Relaxed structures from a DFT study of the Σ83 (735)[11-2] symmetric tilt grain boundary in CsCl-type IrAl

They can include metastable forms and reference structures, such as a clean host or a free molecule. Learned potentials proposed many of the starting structures, and made any amorphous part.

One form of the boundary (74 Al and 74 Ir atoms), relaxed in r2SCAN:
148
Lattice="7.3328 0 0 -1.2221 11.1342 0 0 0 25.2002" pbc="T T T"
Al 4.517 7.425 0.078
Ir 3.263 9.695 0.243
Al 3.291 0.851 0.415
Ir 2.082 3.136 0.598
Al 0.85 5.39 0.723
Ir -0.36 7.657 0.883
Al 5.728 9.949 1.042
Ir 5.723 1.121 1.268
Al 4.538 3.413 1.454
Ir 3.303 5.663 1.577
Al 2.071 7.93 1.717
Ir 0.847 10.226 1.85
Al 0.829 1.391 2.088
Ir -0.369 3.682 2.247
Al 5.736 5.938 2.45
Ir 4.515 8.215 2.51
Al 3.298 10.492 2.723
Ir 3.304 1.655 2.877
Al 2.092 3.916 3.056
Ir 0.858 6.171 3.173
Al -0.382 8.429 3.279
Ir 5.699 10.753 3.473
Al 5.743 1.937 3.806
Ir 4.574 4.167 3.925
Al 3.323 6.453 4.08
Ir 2.144 8.729 4.125
Al 0.843 11.011 4.245
Ir 0.843 2.205 4.476
Ir 5.716 6.714 4.874
Al -0.376 4.42 5.027
Ir 4.499 0.146 5.201
Al 4.509 9.006 5.33
Al 3.274 2.455 5.421
Ir 2.103 4.706 5.444
Al 0.832 6.945 5.529
Ir -0.372 9.28 5.551
Al 6.89 0.489 5.894
Ir 5.662 2.659 6.439
Ir 1.96 0.646 6.576
Al 4.511 4.96 6.558
Ir 3.21 7.202 6.553
Al 1.967 9.512 6.585
Al 1.544 5.313 7.77
Ir 0.525 7.704 7.8
Al -0.861 9.891 7.769
Al 4.23 0.787 7.866
Ir 2.887 3.046 7.893
Al 0.329 2.642 8.176
Al 5.284 7.24 8.165
Ir 3.933 9.523 8.25
Ir 6.395 4.924 8.538
Ir 1.583 0.534 9.115
Al 1.593 9.408 9.225
Al 4.017 4.808 9.341
Ir 2.806 7.075 9.323
Ir 5.293 2.479 9.486
Al 6.464 0.228 9.706
Ir -0.859 9.033 10.031
Al 0.335 6.705 10.056
Ir 1.601 4.483 10.211
Al 2.861 2.269 10.363
Ir 2.846 11.106 10.579
Al 4.038 8.808 10.712
Ir 5.256 6.521 10.877
Al 6.495 4.227 10.963
Ir 0.381 1.981 11.237
Al 0.37 10.809 11.448
Ir 1.597 8.518 11.613
Al 2.805 6.236 11.687
Ir 4.047 3.989 11.86
Al 5.292 1.73 11.964
Ir 5.261 10.542 12.228
Al -0.854 8.245 12.428
Ir 0.372 5.973 12.534
Al 1.593 3.709 12.678
Ir 2.848 1.439 12.843
Al 2.819 10.284 13.015
Ir 4.029 7.998 13.198
Al 5.261 5.744 13.324
Ir 6.47 3.477 13.483
Al 0.383 1.185 13.643
Ir 0.388 10.013 13.868
Al 1.573 7.721 14.055
Ir 2.807 5.471 14.177
Al 4.039 3.204 14.317
Ir 5.264 0.908 14.45
Al 5.281 9.743 14.688
Ir 6.48 7.452 14.847
Ir 1.596 2.919 15.11
Al 0.375 5.196 15.051
Al 2.813 0.642 15.324
Ir 2.807 9.48 15.477
Al 4.018 7.218 15.656
Ir 5.252 4.963 15.774
Al 6.493 2.705 15.88
Ir 0.411 0.381 16.073
Al 0.367 9.197 16.406
Ir 1.536 6.967 16.525
Ir 3.967 2.406 16.725
Al 2.787 4.681 16.681
Al 5.268 0.123 16.845
Ir 5.268 8.929 17.076
Ir 0.395 4.42 17.474
Al 6.487 6.714 17.627
Ir 1.612 10.988 17.801
Al 1.602 2.128 17.93
Ir 4.008 6.428 18.044
Al 2.836 8.679 18.021
Al 5.279 4.189 18.129
Ir 6.483 1.854 18.151
Al -0.779 10.645 18.494
Ir 0.449 8.476 19.039
Al 4.144 1.622 19.185
Ir 2.9 3.932 19.153
Al 1.6 6.175 19.158
Ir 4.15 10.488 19.176
Al 6.971 1.244 20.37
Ir 5.585 3.43 20.4
Al 4.566 5.821 20.371
Ir 3.224 8.088 20.493
Al 1.881 10.348 20.466
Ir 2.178 1.611 20.85
Al 0.826 3.894 20.765
Al 5.782 8.492 20.777
Ir -0.285 6.21 21.138
Ir 4.528 10.6 21.715
Al 4.518 1.726 21.825
Ir 3.304 4.059 21.923
Al 2.094 6.326 21.941
Ir 0.818 8.655 22.086
Al -0.354 10.906 22.306
Ir 6.97 2.101 22.631
Al 5.775 4.429 22.656
Ir 4.51 6.651 22.811
Al 3.25 8.865 22.963
Ir 3.264 0.028 23.179
Al 2.073 2.326 23.312
Ir 0.855 4.613 23.477
Al -0.384 6.907 23.563
Ir 5.73 9.153 23.837
Al 5.74 0.326 24.048
Ir 4.514 2.616 24.213
Al 3.306 4.899 24.287
Ir 2.064 7.145 24.46
Al 0.818 9.404 24.565
Ir 0.85 0.592 24.829
Al 6.965 2.889 25.028
Ir 5.739 5.161 25.134

One form of the boundary (74 Al and 74 Ir atoms), relaxed in r2SCAN:
148
Lattice="7.3328 0 0 -1.2221 11.1342 0 0 0 25.1734" pbc="T T T"
Ir 1.974 9.939 0.204
Al 1.991 1.106 0.431
Ir 0.761 3.381 0.572
Al -0.444 5.65 0.723
Ir 5.656 7.91 0.837
Al 4.412 10.198 0.994
Ir 4.435 1.365 1.205
Al 3.2 3.648 1.429
Ir 1.99 5.933 1.494
Al 0.757 8.187 1.697
Ir -0.474 10.481 1.829
Al 6.891 1.629 2.031
Ir 5.667 3.883 2.202
Al 4.433 6.139 2.305
Ir 3.199 8.43 2.407
Al 1.954 10.751 2.7
Ir 1.978 1.897 2.851
Al 0.801 4.176 3.103
Ir -0.384 6.403 3.161
Al 5.669 8.689 3.275
Ir 4.429 11.011 3.407
Al 4.393 2.181 3.772
Ir 3.203 4.424 3.832
Ir 0.75 8.939 4.133
Al 2.008 6.669 4.262
Al 0.757 0.128 4.399
Ir 6.916 2.395 4.509
Ir 4.487 6.936 4.629
Al 5.617 4.61 4.665
Al 3.201 9.142 4.728
Ir 3.115 0.424 5.107
Al 2.126 2.683 5.585
Ir 0.769 4.896 5.637
Ir 5.606 9.482 5.641
Al -0.407 7.233 5.716
Al 5.553 0.723 5.769
Al 4.054 7.651 6.903
Ir 3.071 9.973 6.932
Ir 0.482 0.765 7.042
Al 6.562 3.114 6.952
Ir 5.478 5.462 6.966
Al 0.509 9.622 7.079
Al 2.889 4.97 7.285
Ir 1.565 7.226 7.545
Ir 4.106 2.723 7.833
Al 5.405 0.542 8.256
Al -0.764 7.138 8.43
Ir 5.388 9.385 8.363
Al 1.7 2.513 8.531
Ir 0.456 4.799 8.527
Ir 2.879 0.226 8.904
Al 2.87 9.005 9.125
Ir 4.127 6.77 9.245
Al 5.322 4.479 9.273
Ir 6.63 2.264 9.494
Al -0.715 11.129 9.642
Ir 0.471 8.825 9.88
Al 1.677 6.537 9.967
Ir 2.897 4.271 10.131
Al 4.117 1.993 10.281
Ir 4.143 10.831 10.593
Al 5.347 8.53 10.707
Al 0.479 4.02 10.943
Ir 6.568 6.263 10.863
Ir 1.682 1.74 11.145
Al 1.684 10.587 11.315
Ir 2.904 8.276 11.541
Al 4.123 5.99 11.664
Ir 5.362 3.718 11.772
Al 6.582 1.462 11.967
Ir -0.755 10.309 12.148
Al 0.453 8.033 12.31
Ir 1.669 5.763 12.467
Al 2.915 3.49 12.565
Ir 4.137 1.196 12.791
Al 4.119 10.028 13.018
Ir 5.35 7.753 13.158
Al 6.555 5.485 13.31
Ir 0.455 3.224 13.424
Al 1.699 0.937 13.581
Ir 1.676 9.769 13.792
Al 2.911 7.486 14.015
Ir 4.121 5.201 14.081
Al 5.354 2.947 14.284
Ir 6.585 0.653 14.416
Al -0.78 9.505 14.617
Ir 0.443 7.251 14.789
Al 1.678 4.995 14.892
Ir 2.912 2.704 14.994
Al 4.157 0.383 15.287
Ir 4.133 9.238 15.438
Ir 6.495 4.731 15.747
Al 5.31 6.958 15.69
Al 0.441 2.445 15.861
Ir 1.682 0.123 15.993
Ir 2.908 6.71 16.418
Al 1.718 8.953 16.359
Ir 5.361 2.196 16.72
Al 4.102 4.465 16.849
Al 5.353 11.006 16.986
Ir -0.805 8.739 17.096
Ir 1.623 4.198 17.216
Al 2.91 1.992 17.315
Al 0.494 6.524 17.252
Ir 2.996 10.71 17.694
Ir 0.505 1.652 18.227
Ir 5.342 6.238 18.224
Al 3.985 8.451 18.172
Al 6.518 3.901 18.302
Al 0.558 10.411 18.355
Ir 3.04 1.161 19.518
Al 2.057 3.483 19.489
Al -0.451 8.02 19.538
Ir 0.633 5.672 19.553
Ir 5.629 10.369 19.629
Al 5.602 1.513 19.665
Al 3.222 6.164 19.872
Ir 4.546 3.908 20.132
Ir 2.005 8.411 20.42
Al 0.706 10.592 20.842
Ir 0.722 1.749 20.95
Al 6.875 3.997 21.016
Ir 5.654 6.335 21.113
Al 4.411 8.621 21.118
Ir 3.232 10.909 21.491
Al 3.241 2.13 21.712
Ir 1.984 4.364 21.832
Al 0.789 6.655 21.86
Ir -0.52 8.87 22.081
Al 6.826 0.006 22.228
Ir 5.639 2.309 22.467
Al 4.433 4.597 22.553
Ir 3.213 6.863 22.717
Al 1.994 9.141 22.867
Ir 1.968 0.303 23.179
Al 0.763 2.604 23.293
Ir -0.457 4.871 23.45
Al 5.632 7.114 23.53
Ir 4.429 9.394 23.732
Al 4.427 0.548 23.902
Ir 3.207 2.859 24.128
Al 1.988 5.144 24.25
Ir 0.748 7.416 24.358
Al -0.471 9.672 24.554
Ir 6.866 0.825 24.735
Al 5.658 3.101 24.897
Ir 4.442 5.371 25.054
Al 3.196 7.645 25.151

One form of the boundary (74 Al and 74 Ir atoms), relaxed in r2SCAN:
148
Lattice="7.3328 0 0 -1.2221 11.1342 0 0 0 25.2871" pbc="T T T"
Ir 3.466 10.691 0.121
Al 3.486 1.829 0.214
Ir 2.267 4.115 0.43
Al 1.054 6.424 0.604
Ir -0.197 8.703 0.789
Al 5.898 10.959 0.923
Ir 5.925 2.104 1.073
Al 4.716 4.401 1.268
Ir 3.498 6.692 1.426
Al 2.264 8.976 1.641
Ir 2.234 0.111 1.738
Al 1.022 2.366 1.913
Ir -0.164 4.662 2.069
Al 5.934 6.942 2.278
Ir 4.698 9.203 2.442
Al 4.698 0.338 2.556
Ir 3.489 2.612 2.68
Al 2.284 4.914 2.838
Ir 1.058 7.209 3.026
Al -0.18 9.484 3.29
Ir 7.136 0.595 3.374
Al 5.928 2.899 3.528
Ir 4.711 5.193 3.673
Al 3.504 7.467 4.045
Ir 2.28 9.747 4.098
Al 2.266 0.899 4.231
Ir 1.051 3.163 4.307
Al -0.219 5.52 4.61
Ir 5.953 7.769 4.716
Ir 4.709 1.125 4.988
Al 4.67 9.94 5.02
Al 3.455 3.381 5.103
Ir 2.18 5.653 5.187
Al 1.027 8.039 5.491
Ir -0.133 10.329 5.717
Al -0.17 1.567 5.782
Ir 5.963 3.766 5.87
Ir 2.189 1.602 6.677
Al 3.01 6.924 6.941
Al 2.356 10.431 6.919
Al 1.14 4.008 7.061
Ir 3.773 4.523 7.218
Al 6.09 8.663 7.207
Al 4.647 2.074 7.333
Ir 0.218 6.47 7.326
Ir 4.921 11.07 7.287
Al 5.157 6.286 8.312
Ir 3.829 8.622 8.317
Al 0.247 1.753 8.535
Ir 6.269 3.984 8.572
Ir 0.177 10.569 8.637
Al 1.38 8.319 8.822
Ir 2.577 6.038 9.255
Al 3.808 3.698 9.448
Ir 5.139 1.483 9.622
Al 5.122 10.361 9.662
Ir 6.335 8.035 9.763
Al 0.186 5.744 9.89
Al 2.659 1.199 10.004
Ir 1.399 3.464 10.152
Ir 2.623 10.107 10.465
Al 3.828 7.784 10.627
Ir 5.071 5.522 10.829
Al 6.314 3.222 10.977
Ir 0.267 0.938 11.122
Al 0.226 9.828 11.177
Ir 1.385 7.533 11.451
Al 2.606 5.231 11.633
Ir 3.849 2.947 11.829
Al 5.092 0.667 11.962
Ir 5.107 9.531 12.078
Al 6.306 7.265 12.248
Ir 0.161 4.994 12.456
Al 1.41 2.705 12.586
Ir 2.645 0.443 12.765
Al 2.624 9.305 12.858
Ir 3.844 7.019 13.073
Al 5.056 4.711 13.248
Ir 6.307 2.431 13.433
Al 0.213 0.175 13.567
Ir 0.186 9.03 13.716
Al 1.395 6.733 13.911
Ir 2.612 4.442 14.07
Al 3.847 2.158 14.285
Ir 3.877 11.023 14.382
Al 5.089 8.768 14.556
Ir 6.275 6.473 14.713
Al 0.176 4.192 14.921
Ir 1.413 1.931 15.086
Al 1.413 10.796 15.199
Ir 2.622 8.522 15.324
Al 3.826 6.22 15.482
Ir 5.052 3.925 15.669
Al 6.29 1.65 15.933
Ir -1.025 10.54 16.017
Al 0.183 8.235 16.171
Ir 1.399 5.941 16.317
Ir 3.831 1.387 16.741
Al 2.607 3.667 16.689
Al 3.845 10.235 16.875
Ir 5.06 7.971 16.951
Al 6.33 5.614 17.254
Ir 0.158 3.366 17.36
Ir 1.402 10.009 17.632
Al 1.441 1.194 17.663
Al 2.655 7.753 17.747
Ir 3.93 5.481 17.83
Al 5.084 3.095 18.135
Ir 6.244 0.806 18.361
Al 6.28 9.567 18.425
Ir 0.147 7.368 18.514
Ir 3.921 9.532 19.32
Al 3.754 0.703 19.562
Al 3.101 4.21 19.584
Al 4.971 7.126 19.705
Ir 1.19 0.064 19.931
Al 0.021 2.471 19.851
Ir 2.337 6.611 19.862
Ir 5.893 4.664 19.969
Al 1.464 9.06 19.977
Ir 2.282 2.512 20.96
Al 0.953 4.848 20.956
Ir -0.159 7.15 21.215
Al 5.863 9.381 21.179
Ir 5.933 0.565 21.281
Al 4.73 2.815 21.465
Ir 3.534 5.096 21.898
Al 2.303 7.437 22.092
Al 0.988 0.773 22.305
Ir 0.972 9.651 22.266
Ir -0.225 3.099 22.407
Al 5.925 5.391 22.534
Al 3.451 9.935 22.647
Ir 4.711 7.67 22.796
Ir 3.487 1.027 23.109
Al 2.282 3.35 23.271
Ir 1.04 5.612 23.472
Al -0.204 7.912 23.621
Al 5.885 1.306 23.821
Ir 5.843 10.196 23.766
Ir 4.726 3.601 24.094
Al 3.505 5.903 24.277
Ir 2.262 8.188 24.472
Al 1.018 10.467 24.605
Ir 1.004 1.603 24.722
Al -0.195 3.869 24.892
Ir 5.949 6.14 25.099
Al 4.701 8.429 25.23

The cleaved cell (74 Al and 74 Ir atoms), relaxed in r2SCAN:
148
Lattice="7.3328 0 0 -1.2221 11.1342 0 0 0 38.2002" pbc="T T F"
Al -0.851 9.786 6.992
Al 1.601 5.249 7.226
Ir 0.341 7.529 7.206
Al 4.084 0.715 7.5
Ir 2.768 2.962 7.514
Al 5.255 7.245 7.702
Ir 4.08 9.552 7.793
Al 0.346 2.688 7.991
Ir 6.533 4.999 8.083
Ir 1.621 0.431 8.319
Al 1.622 9.324 8.314
Al 4.07 4.782 8.58
Ir 2.857 7.036 8.636
Al 6.504 0.261 8.948
Ir 5.314 2.494 8.954
Ir -0.827 9.057 9.41
Al 0.382 6.764 9.493
Ir 1.629 4.498 9.702
Al 2.848 2.225 9.8
Ir 2.845 11.074 9.984
Al 4.051 8.793 10.123
Ir 5.26 6.53 10.312
Al 6.497 4.249 10.416
Ir 0.394 1.967 10.617
Al 0.393 10.825 10.733
Ir 1.602 8.549 10.969
Al 2.823 6.274 11.055
Ir 4.043 4.007 11.284
Al 5.279 1.72 11.353
Ir 5.278 10.558 11.599
Al -0.843 8.261 11.8
Ir 0.386 5.989 11.952
Al 1.606 3.712 12.1
Ir 2.838 1.43 12.242
Al 2.83 10.287 12.403
Ir 4.03 8.016 12.598
Al 5.266 5.751 12.728
Ir 6.481 3.472 12.888
Al 0.387 1.178 13.035
Ir 0.391 10.03 13.244
Al 1.575 7.746 13.424
Ir 2.809 5.495 13.588
Al 4.036 3.216 13.7
Ir 5.265 0.919 13.841
Al 5.288 9.759 14.061
Ir 6.482 7.47 14.239
Al 0.379 5.211 14.447
Ir 1.597 2.925 14.514
Al 2.814 0.648 14.715
Ir 2.806 9.494 14.867
Al 4.022 7.235 15.049
Ir 5.254 4.976 15.17
Al 6.494 2.715 15.277
Ir 0.409 0.392 15.468
Al 0.366 9.213 15.784
Ir 1.535 6.988 15.92
Ir 3.97 2.419 16.113
Al 2.786 4.697 16.069
Al 5.267 0.134 16.233
Ir 5.267 8.946 16.463
Ir 0.393 4.435 16.871
Al 6.486 6.732 17.006
Ir 1.611 10.999 17.193
Al 1.599 2.141 17.305
Ir 4.005 6.443 17.439
Al 2.834 8.691 17.409
Ir 6.478 1.864 17.546
Al 5.28 4.205 17.522
Al -0.779 10.655 17.888
Ir 0.451 8.49 18.444
Ir 2.898 3.942 18.539
Al 1.587 6.183 18.545
Al 4.134 1.631 18.571
Ir 4.146 10.497 18.565
Al 6.96 1.25 19.762
Ir 5.575 3.437 19.79
Al 4.558 5.831 19.763
Ir 3.221 8.099 19.887
Al 1.88 10.361 19.863
Ir 2.166 1.621 20.239
Al 0.819 3.906 20.151
Al 5.777 8.502 20.168
Ir -0.293 6.223 20.53
Ir 4.516 10.606 21.104
Al 4.505 1.73 21.21
Ir 3.291 4.067 21.309
Al 2.084 6.336 21.332
Ir 0.81 8.663 21.476
Al -0.365 10.916 21.702
Ir 6.957 2.112 22.017
Al 5.764 4.441 22.044
Ir 4.499 6.664 22.199
Al 3.237 8.878 22.362
Ir 3.251 0.038 22.571
Al 2.058 2.337 22.703
Ir 0.841 4.629 22.863
Al -0.395 6.922 22.962
Ir 5.718 9.167 23.229
Al 5.73 0.329 23.432
Ir 4.5 2.621 23.593
Al 3.29 4.908 23.668
Ir 2.046 7.161 23.847
Al 0.806 9.419 23.97
Ir 0.838 0.603 24.22
Al 6.955 2.897 24.409
Ir 5.73 5.174 24.513
Al 4.502 7.44 24.666
Ir 3.253 9.71 24.839
Al 3.273 0.857 25.017
Ir 2.061 3.15 25.176
Al 0.837 5.412 25.33
Ir -0.383 7.679 25.481
Al 5.724 9.958 25.651
Ir 5.72 1.117 25.842
Al 4.515 3.408 26.008
Ir 3.29 5.677 26.132
Al 2.049 7.942 26.307
Ir 0.831 10.233 26.453
Al 0.834 1.397 26.707
Ir -0.381 3.684 26.814
Al 5.733 5.96 27.033
Ir 4.498 8.231 27.102
Al 3.277 10.502 27.353
Ir 3.289 1.657 27.454
Al 2.068 3.926 27.665
Ir 0.838 6.201 27.765
Al -0.383 8.469 27.955
Ir 5.712 10.751 28.086
Al 5.735 1.893 28.306
Ir 4.534 4.186 28.397
Al 3.297 6.45 28.589
Ir 2.076 8.728 28.69
Al 0.835 11.017 28.902
Ir 0.841 2.204 29.103
Ir 5.772 6.73 29.443
Al -0.362 4.471 29.512
Ir 4.551 0.1 29.772
Al 4.538 9.006 29.774
Ir 2.097 4.712 29.994
Al 3.237 2.41 30.082
Ir -0.343 9.24 30.288
Al 0.816 6.947 30.379
Al 6.976 0.411 30.641
Ir 5.65 2.667 30.589
Al 4.509 4.965 30.875
Ir 3.241 7.211 30.877
Ir 2.097 0.463 31.205
Al 2.075 9.439 31.208
